Relaxed surfaces of Al2GaTe3 (C2/m)

Miller indices refer to the conventional cell with roughly a = 17.9 Å, b = 4.1 Å, c = 10.7 Å, beta = 106.6°. A slab's termination, or an adsorbate's site, needn't be the most stable one. Unless it was free, the lattice is the bulk crystal's, which may come from another functional.

A (20-1) slab (8 Al, 4 Ga and 12 Te atoms), relaxed in r2SCAN+rVV10:
24
Lattice="4.0839 0 0 2.0419 11.953 0 0 0 27.3904" pbc="T T F"
Te 4.084 5.463 7.134
Te 2.042 1.857 7.917
Te 2.042 9.149 8.014
Ga 2.042 4.47 8.568
Al 4.084 7.581 8.698
Al 4.084 1.211 9.517
Al 2.042 10.715 10.231
Al 2.042 4.355 11.035
Ga 4.084 7.454 11.165
Te 4.084 2.792 11.725
Te 4.084 10.061 11.831
Te 2.042 6.467 12.6
Te 2.042 0.901 14.79
Te 2.042 9.26 15.56
Te 4.084 4.576 15.665
Ga 2.042 11.867 16.225
Al 2.042 3.013 16.355
Al 4.084 8.605 17.159
Al 4.084 6.156 17.873
Al 2.042 11.74 18.692
Ga 2.042 2.898 18.822
Te 4.084 10.172 19.376
Te 2.042 5.511 19.474
Te 4.084 1.905 20.257
